Relaxed structures from a DFT study of an adlayer of atomic Br on Mo/N-terminated β-Mo2N(001)

They can include metastable forms and reference structures, such as a clean host or a free molecule. Learned potentials proposed many of the starting structures, and made any amorphous part.

A slab (Br9Mo72N36), relaxed in rev-vdW-DF2 with the first 72 atoms held:
117
Lattice="12.0037 0 0 -3.0009 9.0027 0 0 0 25" pbc="T T F"
Mo 1.511 1.5 6
Mo 7.512 1.5 6
Mo -1.49 4.501 6
Mo 4.511 4.501 6
Mo 1.51 7.502 6
Mo 7.512 7.502 6
N 0.01 0 6.094
N 6.012 0 6.094
N 3.011 3.001 6.094
N 9.013 3.001 6.094
N 0.01 6.002 6.094
N 6.012 6.002 6.094
Mo 4.511 1.5 6.188
Mo 10.513 1.5 6.188
Mo 1.511 4.501 6.188
Mo 7.512 4.501 6.188
Mo -1.49 7.502 6.188
Mo 4.511 7.502 6.188
Mo 3.011 0 7.997
Mo 9.013 0 7.997
Mo 0.01 3.001 7.997
Mo 6.012 3.001 7.997
Mo 3.011 6.002 7.997
Mo 9.013 6.002 7.997
N 1.511 1.5 8.091
N 7.512 1.5 8.091
N -1.49 4.501 8.091
N 4.511 4.501 8.091
N 1.51 7.502 8.091
N 7.512 7.502 8.091
Mo 0.01 0 8.185
Mo 6.012 0 8.185
Mo 3.011 3.001 8.185
Mo 9.013 3.001 8.185
Mo 0.01 6.002 8.185
Mo 6.012 6.002 8.185
Mo 4.511 1.5 9.993
Mo 10.513 1.5 9.993
Mo 1.511 4.501 9.993
Mo 7.512 4.501 9.993
Mo -1.49 7.502 9.993
Mo 4.511 7.502 9.993
N 3.011 0 10.088
N 9.013 0 10.088
N 0.01 3.001 10.088
N 6.012 3.001 10.088
N 3.011 6.002 10.088
N 9.013 6.002 10.088
Mo 1.511 1.5 10.182
Mo 7.512 1.5 10.182
Mo -1.49 4.501 10.182
Mo 4.511 4.501 10.182
Mo 1.51 7.502 10.182
Mo 7.512 7.502 10.182
Mo 0.01 0 11.99
Mo 6.012 0 11.99
Mo 3.011 3.001 11.99
Mo 9.013 3.001 11.99
Mo 0.01 6.002 11.99
Mo 6.012 6.002 11.99
N 4.511 1.5 12.084
N 10.513 1.5 12.084
N 1.511 4.501 12.084
N 7.512 4.501 12.084
N -1.49 7.502 12.084
N 4.511 7.502 12.084
Mo 3.011 0 12.178
Mo 9.013 0 12.178
Mo 0.01 3.001 12.178
Mo 6.012 3.001 12.178
Mo 3.011 6.002 12.178
Mo 9.013 6.002 12.178
Mo 1.497 1.511 13.884
Mo 7.505 1.491 13.968
N -0.01 5.989 14.045
Mo 1.544 7.511 14.019
N 3.014 8.987 14.025
N 0.017 0 14.086
N 2.999 3.007 14.092
N 9.004 3 14.094
N 6.022 5.995 14.058
Mo 4.512 1.519 14.2
Mo 10.515 1.487 14.227
Mo 4.51 4.489 14.201
Mo 10.496 4.502 14.209
Mo 7.513 7.516 14.221
Mo 1.505 4.521 14.268
Mo 7.513 4.527 14.289
Mo -1.486 7.465 14.259
Mo 4.518 7.453 14.272
N 1.5 1.492 15.88
Mo -0.087 8.982 15.872
N 7.559 1.53 15.958
Mo 0.092 2.993 15.96
Mo 6.071 3 16.028
Mo 2.912 6.013 16.017
Mo 5.96 8.981 16.034
Mo 6.006 0.042 16.062
Mo 3.089 3.03 16.131
Mo 9.131 3.038 16.133
Mo 0.085 5.984 16.103
Mo 9.027 5.988 16.104
N 1.493 7.585 16.054
Mo 8.963 8.936 16.122
Mo 5.98 5.987 16.195
N -1.4 4.538 16.324
N 4.499 4.548 16.297
N 7.475 7.45 16.319
Br 10.464 1.308 17.944
Br 4.577 1.629 17.894
Br -1.25 8.662 18.136
Br 1.474 3.096 18.236
Br 7.602 3.232 18.235
Br 4.282 8.651 18.231
Br 1.479 6.207 18.403
Br 9.233 5.975 18.622
Br 5.777 5.911 18.688

A slab (Br9Mo72N36), relaxed in rev-vdW-DF2 with the first 72 atoms held:
117
Lattice="12.0037 0 0 -3.0009 9.0027 0 0 0 25" pbc="T T F"
Mo 1.511 1.5 6
Mo 7.512 1.5 6
Mo -1.49 4.501 6
Mo 4.511 4.501 6
Mo 1.51 7.502 6
Mo 7.512 7.502 6
N 0.01 0 6.094
N 6.012 0 6.094
N 3.011 3.001 6.094
N 9.013 3.001 6.094
N 0.01 6.002 6.094
N 6.012 6.002 6.094
Mo 4.511 1.5 6.188
Mo 10.513 1.5 6.188
Mo 1.511 4.501 6.188
Mo 7.512 4.501 6.188
Mo -1.49 7.502 6.188
Mo 4.511 7.502 6.188
Mo 3.011 0 7.997
Mo 9.013 0 7.997
Mo 0.01 3.001 7.997
Mo 6.012 3.001 7.997
Mo 3.011 6.002 7.997
Mo 9.013 6.002 7.997
N 1.511 1.5 8.091
N 7.512 1.5 8.091
N -1.49 4.501 8.091
N 4.511 4.501 8.091
N 1.51 7.502 8.091
N 7.512 7.502 8.091
Mo 0.01 0 8.185
Mo 6.012 0 8.185
Mo 3.011 3.001 8.185
Mo 9.013 3.001 8.185
Mo 0.01 6.002 8.185
Mo 6.012 6.002 8.185
Mo 4.511 1.5 9.993
Mo 10.513 1.5 9.993
Mo 1.511 4.501 9.993
Mo 7.512 4.501 9.993
Mo -1.49 7.502 9.993
Mo 4.511 7.502 9.993
N 3.011 0 10.088
N 9.013 0 10.088
N 0.01 3.001 10.088
N 6.012 3.001 10.088
N 3.011 6.002 10.088
N 9.013 6.002 10.088
Mo 1.511 1.5 10.182
Mo 7.512 1.5 10.182
Mo -1.49 4.501 10.182
Mo 4.511 4.501 10.182
Mo 1.51 7.502 10.182
Mo 7.512 7.502 10.182
Mo 0.01 0 11.99
Mo 6.012 0 11.99
Mo 3.011 3.001 11.99
Mo 9.013 3.001 11.99
Mo 0.01 6.002 11.99
Mo 6.012 6.002 11.99
N 4.511 1.5 12.084
N 10.513 1.5 12.084
N 1.511 4.501 12.084
N 7.512 4.501 12.084
N -1.49 7.502 12.084
N 4.511 7.502 12.084
Mo 3.011 0 12.178
Mo 9.013 0 12.178
Mo 0.01 3.001 12.178
Mo 6.012 3.001 12.178
Mo 3.011 6.002 12.178
Mo 9.013 6.002 12.178
N 0.03 0.017 14.027
Mo 7.491 1.52 14.009
N 3.025 3.009 14.045
N -0.003 5.995 14.044
Mo 7.532 7.484 14.004
N 2.992 8.988 14.027
Mo 1.512 1.498 14.142
N 8.994 2.976 14.065
Mo 4.54 4.492 14.127
Mo 10.487 4.511 14.124
N 6.033 6.029 14.067
Mo 1.51 7.504 14.139
Mo 7.514 4.503 14.218
Mo 4.501 1.505 14.267
Mo 10.548 1.513 14.255
Mo 1.51 4.502 14.274
Mo -1.482 7.498 14.266
Mo 4.478 7.493 14.256
Mo 9.015 0.001 15.963
N 7.61 1.531 16.039
Mo 6.042 2.937 16.008
Mo -0.037 2.982 15.969
Mo 3.06 6.023 15.966
Mo 8.983 6.071 16.005
N 7.41 7.469 16.034
Mo 3.013 0 16.067
Mo 5.999 0.078 16.073
Mo 9.146 3.1 16.104
Mo 5.871 5.892 16.106
Mo 9.02 8.926 16.072
N 1.431 1.458 16.241
Mo 2.91 2.973 16.16
N 4.442 4.361 16.178
N -1.43 4.636 16.177
Mo 0.105 6.024 16.158
N 1.585 7.538 16.237
Br 7.509 4.503 17.919
Br 5.766 1.537 18.238
Br 10.848 2.582 18.23
Br 4.168 6.41 18.234
Br 9.251 7.47 18.24
Br 0.011 9.001 18.548
Br 6.007 8.998 18.46
Br 2.653 3.267 18.587
Br 0.353 5.729 18.587

A slab (Br10Mo72N36), relaxed in rev-vdW-DF2 with the first 72 atoms held:
118
Lattice="12.0037 0 0 -3.0009 9.0027 0 0 0 25" pbc="T T F"
Mo 1.511 1.5 6
Mo 7.512 1.5 6
Mo -1.49 4.501 6
Mo 4.511 4.501 6
Mo 1.51 7.502 6
Mo 7.512 7.502 6
N 0.01 0 6.094
N 6.012 0 6.094
N 3.011 3.001 6.094
N 9.013 3.001 6.094
N 0.01 6.002 6.094
N 6.012 6.002 6.094
Mo 4.511 1.5 6.188
Mo 10.513 1.5 6.188
Mo 1.511 4.501 6.188
Mo 7.512 4.501 6.188
Mo -1.49 7.502 6.188
Mo 4.511 7.502 6.188
Mo 3.011 0 7.997
Mo 9.013 0 7.997
Mo 0.01 3.001 7.997
Mo 6.012 3.001 7.997
Mo 3.011 6.002 7.997
Mo 9.013 6.002 7.997
N 1.511 1.5 8.091
N 7.512 1.5 8.091
N -1.49 4.501 8.091
N 4.511 4.501 8.091
N 1.51 7.502 8.091
N 7.512 7.502 8.091
Mo 0.01 0 8.185
Mo 6.012 0 8.185
Mo 3.011 3.001 8.185
Mo 9.013 3.001 8.185
Mo 0.01 6.002 8.185
Mo 6.012 6.002 8.185
Mo 4.511 1.5 9.993
Mo 10.513 1.5 9.993
Mo 1.511 4.501 9.993
Mo 7.512 4.501 9.993
Mo -1.49 7.502 9.993
Mo 4.511 7.502 9.993
N 3.011 0 10.088
N 9.013 0 10.088
N 0.01 3.001 10.088
N 6.012 3.001 10.088
N 3.011 6.002 10.088
N 9.013 6.002 10.088
Mo 1.511 1.5 10.182
Mo 7.512 1.5 10.182
Mo -1.49 4.501 10.182
Mo 4.511 4.501 10.182
Mo 1.51 7.502 10.182
Mo 7.512 7.502 10.182
Mo 0.01 0 11.99
Mo 6.012 0 11.99
Mo 3.011 3.001 11.99
Mo 9.013 3.001 11.99
Mo 0.01 6.002 11.99
Mo 6.012 6.002 11.99
N 4.511 1.5 12.084
N 10.513 1.5 12.084
N 1.511 4.501 12.084
N 7.512 4.501 12.084
N -1.49 7.502 12.084
N 4.511 7.502 12.084
Mo 3.011 0 12.178
Mo 9.013 0 12.178
Mo 0.01 3.001 12.178
Mo 6.012 3.001 12.178
Mo 3.011 6.002 12.178
Mo 9.013 6.002 12.178
Mo 1.517 1.504 14.006
Mo 7.519 1.504 14.006
N 3.016 3.002 14.025
N 9.018 3.002 14.025
N 0.009 6.003 14.026
N 6.011 6.003 14.026
Mo 1.51 7.498 14.03
Mo 7.512 7.498 14.03
N 0.016 0.003 14.093
N 6.018 0.003 14.093
Mo -1.491 4.501 14.086
Mo 4.511 4.501 14.086
Mo 4.527 1.523 14.262
Mo 10.529 1.523 14.262
Mo 1.512 4.502 14.259
Mo 7.514 4.502 14.259
Mo -1.508 7.477 14.267
Mo 4.494 7.477 14.267
Mo 3.01 0.004 16.01
Mo 9.012 0.004 16.01
N 1.554 1.502 16.05
Mo 0.004 2.926 15.952
Mo 6.005 2.926 15.952
Mo 3.02 6.069 15.956
Mo 9.022 6.069 15.957
N 7.556 1.502 16.05
Mo 3.01 3.077 16.12
Mo 9.011 3.077 16.12
Mo 0.002 5.912 16.122
Mo 6.004 5.912 16.122
N 1.447 7.476 16.074
N 7.449 7.476 16.073
N -1.496 4.493 16.172
N 4.506 4.493 16.172
Mo 2.987 8.986 16.18
Mo 8.989 8.986 16.18
Br -0.286 1.732 18.2
Br 5.719 1.732 18.2
Br 3.286 7.26 18.214
Br 9.292 7.261 18.214
Br 2.997 0.002 18.483
Br 8.998 0 18.483
Br 2.793 3.44 18.545
Br 8.795 3.44 18.546
Br 0.206 5.554 18.55
Br 6.208 5.553 18.55

A slab (Br10Mo72N36), relaxed in rev-vdW-DF2 with the first 72 atoms held:
118
Lattice="12.0037 0 0 -3.0009 9.0027 0 0 0 25" pbc="T T F"
Mo 1.511 1.5 6
Mo 7.512 1.5 6
Mo -1.49 4.501 6
Mo 4.511 4.501 6
Mo 1.51 7.502 6
Mo 7.512 7.502 6
N 0.01 0 6.094
N 6.012 0 6.094
N 3.011 3.001 6.094
N 9.013 3.001 6.094
N 0.01 6.002 6.094
N 6.012 6.002 6.094
Mo 4.511 1.5 6.188
Mo 10.513 1.5 6.188
Mo 1.511 4.501 6.188
Mo 7.512 4.501 6.188
Mo -1.49 7.502 6.188
Mo 4.511 7.502 6.188
Mo 3.011 0 7.997
Mo 9.013 0 7.997
Mo 0.01 3.001 7.997
Mo 6.012 3.001 7.997
Mo 3.011 6.002 7.997
Mo 9.013 6.002 7.997
N 1.511 1.5 8.091
N 7.512 1.5 8.091
N -1.49 4.501 8.091
N 4.511 4.501 8.091
N 1.51 7.502 8.091
N 7.512 7.502 8.091
Mo 0.01 0 8.185
Mo 6.012 0 8.185
Mo 3.011 3.001 8.185
Mo 9.013 3.001 8.185
Mo 0.01 6.002 8.185
Mo 6.012 6.002 8.185
Mo 4.511 1.5 9.993
Mo 10.513 1.5 9.993
Mo 1.511 4.501 9.993
Mo 7.512 4.501 9.993
Mo -1.49 7.502 9.993
Mo 4.511 7.502 9.993
N 3.011 0 10.088
N 9.013 0 10.088
N 0.01 3.001 10.088
N 6.012 3.001 10.088
N 3.011 6.002 10.088
N 9.013 6.002 10.088
Mo 1.511 1.5 10.182
Mo 7.512 1.5 10.182
Mo -1.49 4.501 10.182
Mo 4.511 4.501 10.182
Mo 1.51 7.502 10.182
Mo 7.512 7.502 10.182
Mo 0.01 0 11.99
Mo 6.012 0 11.99
Mo 3.011 3.001 11.99
Mo 9.013 3.001 11.99
Mo 0.01 6.002 11.99
Mo 6.012 6.002 11.99
N 4.511 1.5 12.084
N 10.513 1.5 12.084
N 1.511 4.501 12.084
N 7.512 4.501 12.084
N -1.49 7.502 12.084
N 4.511 7.502 12.084
Mo 3.011 0 12.178
Mo 9.013 0 12.178
Mo 0.01 3.001 12.178
Mo 6.012 3.001 12.178
Mo 3.011 6.002 12.178
Mo 9.013 6.002 12.178
N 3.011 3.001 14.035
N 9.012 3.001 14.035
N 0.012 6.008 14.03
N 6.014 6.008 14.029
Mo 1.512 7.502 14.05
Mo 7.514 7.502 14.05
N -2.992 8.997 14.027
N 3.01 8.997 14.026
Mo 1.492 1.517 14.072
Mo 7.493 1.517 14.072
Mo -1.471 4.485 14.077
Mo 4.53 4.485 14.077
Mo 4.507 1.516 14.268
Mo 10.509 1.516 14.268
Mo 1.514 4.485 14.269
Mo 7.516 4.485 14.269
Mo -1.491 7.502 14.262
Mo 4.511 7.502 14.262
Mo 9.013 6.05 15.984
Mo 3.011 6.05 15.984
Mo 0.009 8.953 15.98
Mo 6.011 8.953 15.98
Mo 0.007 0.062 16.084
Mo 6.009 0.062 16.084
N 1.558 1.489 16.12
N 7.56 1.489 16.12
Mo 0.009 3.002 16.128
Mo 6.011 3.002 16.128
N 4.462 4.509 16.124
N 10.463 4.509 16.125
Mo 0.007 5.941 16.088
Mo 6.009 5.942 16.088
N 1.51 7.501 16.112
N 7.512 7.501 16.112
Mo 3.009 2.999 16.156
Mo 9.011 2.999 16.156
Br -0.288 1.261 18.289
Br 5.714 1.261 18.289
Br 0.307 4.723 18.286
Br 6.309 4.724 18.286
Br 3.201 6.477 18.426
Br 9.203 6.477 18.427
Br -0.191 8.501 18.418
Br 5.811 8.501 18.418
Br 3.012 2.993 18.606
Br 9.013 2.992 18.606

A slab (Br10Mo72N36), relaxed in rev-vdW-DF2 with the first 72 atoms held:
118
Lattice="12.0037 0 0 -3.0009 9.0027 0 0 0 25" pbc="T T F"
Mo 1.511 1.5 6
Mo 7.512 1.5 6
Mo -1.49 4.501 6
Mo 4.511 4.501 6
Mo 1.51 7.502 6
Mo 7.512 7.502 6
N 0.01 0 6.094
N 6.012 0 6.094
N 3.011 3.001 6.094
N 9.013 3.001 6.094
N 0.01 6.002 6.094
N 6.012 6.002 6.094
Mo 4.511 1.5 6.188
Mo 10.513 1.5 6.188
Mo 1.511 4.501 6.188
Mo 7.512 4.501 6.188
Mo -1.49 7.502 6.188
Mo 4.511 7.502 6.188
Mo 3.011 0 7.997
Mo 9.013 0 7.997
Mo 0.01 3.001 7.997
Mo 6.012 3.001 7.997
Mo 3.011 6.002 7.997
Mo 9.013 6.002 7.997
N 1.511 1.5 8.091
N 7.512 1.5 8.091
N -1.49 4.501 8.091
N 4.511 4.501 8.091
N 1.51 7.502 8.091
N 7.512 7.502 8.091
Mo 0.01 0 8.185
Mo 6.012 0 8.185
Mo 3.011 3.001 8.185
Mo 9.013 3.001 8.185
Mo 0.01 6.002 8.185
Mo 6.012 6.002 8.185
Mo 4.511 1.5 9.993
Mo 10.513 1.5 9.993
Mo 1.511 4.501 9.993
Mo 7.512 4.501 9.993
Mo -1.49 7.502 9.993
Mo 4.511 7.502 9.993
N 3.011 0 10.088
N 9.013 0 10.088
N 0.01 3.001 10.088
N 6.012 3.001 10.088
N 3.011 6.002 10.088
N 9.013 6.002 10.088
Mo 1.511 1.5 10.182
Mo 7.512 1.5 10.182
Mo -1.49 4.501 10.182
Mo 4.511 4.501 10.182
Mo 1.51 7.502 10.182
Mo 7.512 7.502 10.182
Mo 0.01 0 11.99
Mo 6.012 0 11.99
Mo 3.011 3.001 11.99
Mo 9.013 3.001 11.99
Mo 0.01 6.002 11.99
Mo 6.012 6.002 11.99
N 4.511 1.5 12.084
N 10.513 1.5 12.084
N 1.511 4.501 12.084
N 7.512 4.501 12.084
N -1.49 7.502 12.084
N 4.511 7.502 12.084
Mo 3.011 0 12.178
Mo 9.013 0 12.178
Mo 0.01 3.001 12.178
Mo 6.012 3.001 12.178
Mo 3.011 6.002 12.178
Mo 9.013 6.002 12.178
N 0.012 0 14.027
N 6.015 0.001 14.026
N 3.007 3.001 14.026
N 9.011 3.002 14.027
Mo -1.492 4.499 14.025
Mo 4.508 4.497 14.014
Mo 1.516 7.508 14.006
Mo 7.514 7.506 14.017
Mo 1.511 1.501 14.089
Mo 7.512 1.499 14.086
N 0.014 6.005 14.094
N 6.011 6 14.095
Mo 4.511 1.501 14.259
Mo 10.513 1.5 14.259
Mo 1.494 4.478 14.265
Mo 7.496 4.477 14.266
Mo -1.474 7.524 14.263
Mo 4.528 7.525 14.263
Mo 0.017 3.067 15.957
Mo 6.019 3.073 15.954
Mo 3.01 6.002 16.007
Mo 9.012 6.002 16.013
N 1.558 7.508 16.049
Mo 0.002 8.926 15.951
Mo 6.004 8.93 15.953
Mo 0.014 0.079 16.122
Mo 6.016 0.08 16.12
Mo 3.005 2.913 16.122
Mo 9.008 2.914 16.122
N 4.455 4.486 16.057
N 10.453 4.48 16.07
N 7.565 7.513 16.061
N 1.509 1.497 16.175
N 7.51 1.498 16.171
Mo -0.004 5.987 16.18
Mo 6.011 6.001 16.182
Br 0.291 4.257 18.212
Br 6.293 4.266 18.207
Br -0.273 7.732 18.202
Br 5.725 7.734 18.204
Br 5.804 0.439 18.546
Br 11.805 0.437 18.549
Br 3.219 2.557 18.549
Br 3.005 6.001 18.48
Br 9.01 5.999 18.487
Br 9.213 2.551 18.55

A slab (Br10Mo72N36), relaxed in rev-vdW-DF2 with the first 72 atoms held:
118
Lattice="12.0037 0 0 -3.0009 9.0027 0 0 0 25" pbc="T T F"
Mo 1.511 1.5 6
Mo 7.512 1.5 6
Mo -1.49 4.501 6
Mo 4.511 4.501 6
Mo 1.51 7.502 6
Mo 7.512 7.502 6
N 0.01 0 6.094
N 6.012 0 6.094
N 3.011 3.001 6.094
N 9.013 3.001 6.094
N 0.01 6.002 6.094
N 6.012 6.002 6.094
Mo 4.511 1.5 6.188
Mo 10.513 1.5 6.188
Mo 1.511 4.501 6.188
Mo 7.512 4.501 6.188
Mo -1.49 7.502 6.188
Mo 4.511 7.502 6.188
Mo 3.011 0 7.997
Mo 9.013 0 7.997
Mo 0.01 3.001 7.997
Mo 6.012 3.001 7.997
Mo 3.011 6.002 7.997
Mo 9.013 6.002 7.997
N 1.511 1.5 8.091
N 7.512 1.5 8.091
N -1.49 4.501 8.091
N 4.511 4.501 8.091
N 1.51 7.502 8.091
N 7.512 7.502 8.091
Mo 0.01 0 8.185
Mo 6.012 0 8.185
Mo 3.011 3.001 8.185
Mo 9.013 3.001 8.185
Mo 0.01 6.002 8.185
Mo 6.012 6.002 8.185
Mo 4.511 1.5 9.993
Mo 10.513 1.5 9.993
Mo 1.511 4.501 9.993
Mo 7.512 4.501 9.993
Mo -1.49 7.502 9.993
Mo 4.511 7.502 9.993
N 3.011 0 10.088
N 9.013 0 10.088
N 0.01 3.001 10.088
N 6.012 3.001 10.088
N 3.011 6.002 10.088
N 9.013 6.002 10.088
Mo 1.511 1.5 10.182
Mo 7.512 1.5 10.182
Mo -1.49 4.501 10.182
Mo 4.511 4.501 10.182
Mo 1.51 7.502 10.182
Mo 7.512 7.502 10.182
Mo 0.01 0 11.99
Mo 6.012 0 11.99
Mo 3.011 3.001 11.99
Mo 9.013 3.001 11.99
Mo 0.01 6.002 11.99
Mo 6.012 6.002 11.99
N 4.511 1.5 12.084
N 10.513 1.5 12.084
N 1.511 4.501 12.084
N 7.512 4.501 12.084
N -1.49 7.502 12.084
N 4.511 7.502 12.084
Mo 3.011 0 12.178
Mo 9.013 0 12.178
Mo 0.01 3.001 12.178
Mo 6.012 3.001 12.178
Mo 3.011 6.002 12.178
Mo 9.013 6.002 12.178
Mo 1.511 1.499 13.9
Mo 7.513 1.499 13.9
N 0.009 6.001 14.042
N 6.011 6.002 14.042
N 3.001 3.005 14.072
N 9.003 3.005 14.072
N -2.983 8.998 14.071
N 3.019 8.998 14.071
Mo 4.509 1.499 14.215
Mo 10.511 1.499 14.214
Mo 4.502 4.487 14.174
Mo 10.504 4.487 14.174
Mo 1.517 7.518 14.174
Mo 7.519 7.518 14.174
Mo 1.493 4.526 14.271
Mo 7.494 4.525 14.271
Mo -1.474 7.479 14.27
Mo 4.528 7.479 14.271
N 1.508 1.5 15.887
N 7.51 1.5 15.886
Mo 0.083 3.007 15.974
Mo 6.084 3.007 15.974
Mo -0.065 8.997 15.976
Mo 5.937 8.996 15.977
Mo 3.078 3.03 16.108
Mo 9.08 3.03 16.107
Mo 3.01 6.002 16.064
Mo 9.012 6.002 16.063
Mo 2.944 8.974 16.108
Mo 8.945 8.973 16.107
Mo 0.009 6.002 16.155
Mo 6.011 6.002 16.155
N -1.457 4.522 16.274
N 4.545 4.521 16.274
N 1.475 7.484 16.274
N 7.477 7.484 16.274
Br 4.51 1.5 17.894
Br 10.51 1.499 17.895
Br 1.519 3.19 18.199
Br 7.523 3.19 18.198
Br -1.503 8.815 18.2
Br 4.498 8.814 18.201
Br 3.01 6.002 18.596
Br 9.012 6.002 18.595
Br 0.009 6.004 18.671
Br 6.011 6.002 18.671

A slab (Br11Mo72N36), relaxed in rev-vdW-DF2 with the first 72 atoms held:
119
Lattice="12.0037 0 0 -3.0009 9.0027 0 0 0 25" pbc="T T F"
Mo 1.511 1.5 6
Mo 7.512 1.5 6
Mo -1.49 4.501 6
Mo 4.511 4.501 6
Mo 1.51 7.502 6
Mo 7.512 7.502 6
N 0.01 0 6.094
N 6.012 0 6.094
N 3.011 3.001 6.094
N 9.013 3.001 6.094
N 0.01 6.002 6.094
N 6.012 6.002 6.094
Mo 4.511 1.5 6.188
Mo 10.513 1.5 6.188
Mo 1.511 4.501 6.188
Mo 7.512 4.501 6.188
Mo -1.49 7.502 6.188
Mo 4.511 7.502 6.188
Mo 3.011 0 7.997
Mo 9.013 0 7.997
Mo 0.01 3.001 7.997
Mo 6.012 3.001 7.997
Mo 3.011 6.002 7.997
Mo 9.013 6.002 7.997
N 1.511 1.5 8.091
N 7.512 1.5 8.091
N -1.49 4.501 8.091
N 4.511 4.501 8.091
N 1.51 7.502 8.091
N 7.512 7.502 8.091
Mo 0.01 0 8.185
Mo 6.012 0 8.185
Mo 3.011 3.001 8.185
Mo 9.013 3.001 8.185
Mo 0.01 6.002 8.185
Mo 6.012 6.002 8.185
Mo 4.511 1.5 9.993
Mo 10.513 1.5 9.993
Mo 1.511 4.501 9.993
Mo 7.512 4.501 9.993
Mo -1.49 7.502 9.993
Mo 4.511 7.502 9.993
N 3.011 0 10.088
N 9.013 0 10.088
N 0.01 3.001 10.088
N 6.012 3.001 10.088
N 3.011 6.002 10.088
N 9.013 6.002 10.088
Mo 1.511 1.5 10.182
Mo 7.512 1.5 10.182
Mo -1.49 4.501 10.182
Mo 4.511 4.501 10.182
Mo 1.51 7.502 10.182
Mo 7.512 7.502 10.182
Mo 0.01 0 11.99
Mo 6.012 0 11.99
Mo 3.011 3.001 11.99
Mo 9.013 3.001 11.99
Mo 0.01 6.002 11.99
Mo 6.012 6.002 11.99
N 4.511 1.5 12.084
N 10.513 1.5 12.084
N 1.511 4.501 12.084
N 7.512 4.501 12.084
N -1.49 7.502 12.084
N 4.511 7.502 12.084
Mo 3.011 0 12.178
Mo 9.013 0 12.178
Mo 0.01 3.001 12.178
Mo 6.012 3.001 12.178
Mo 3.011 6.002 12.178
Mo 9.013 6.002 12.178
Mo 1.516 1.508 13.905
Mo 7.507 1.491 13.908
Mo 4.531 4.48 13.972
N 0.013 5.998 14.029
N 6.007 6.005 14.028
Mo 1.489 7.524 13.975
N 6.006 0.003 14.097
N 3.015 2.999 14.098
N 9.002 3.009 14.058
N -2.981 8.995 14.06
Mo 10.513 1.502 14.201
Mo 10.5 4.503 14.163
Mo 7.524 7.501 14.163
Mo 4.51 1.501 14.287
Mo 1.495 4.481 14.261
Mo 7.51 4.551 14.259
Mo -1.49 7.454 14.259
Mo 4.524 7.521 14.261
N 1.535 1.493 15.904
N 7.483 1.504 15.907
Mo 8.954 0.011 15.956
Mo 0.071 2.993 15.952
N 4.529 4.58 16.01
Mo 3.01 6.001 15.982
N 1.488 7.42 16.014
Mo 6.022 3.024 16.108
Mo 9.057 3.016 16.093
Mo -0.038 5.962 16.123
Mo 6.055 6.04 16.123
Mo 9.013 6.002 16.063
Mo -0.001 8.982 16.11
Mo 8.959 8.985 16.094
Mo 3.031 3.036 16.192
Mo 2.984 8.963 16.19
N -1.489 4.488 16.27
N 7.506 7.51 16.271
Br 10.508 1.493 17.838
Br 1.359 3.185 18.198
Br -1.691 8.832 18.247
Br 4.657 8.808 18.194
Br 4.541 3 18.275
Br 7.713 3.166 18.252
Br 1.479 8.997 18.28
Br 3.008 5.997 18.472
Br -0.019 6.022 18.614
Br 6.036 5.973 18.614
Br 9.011 6 18.587
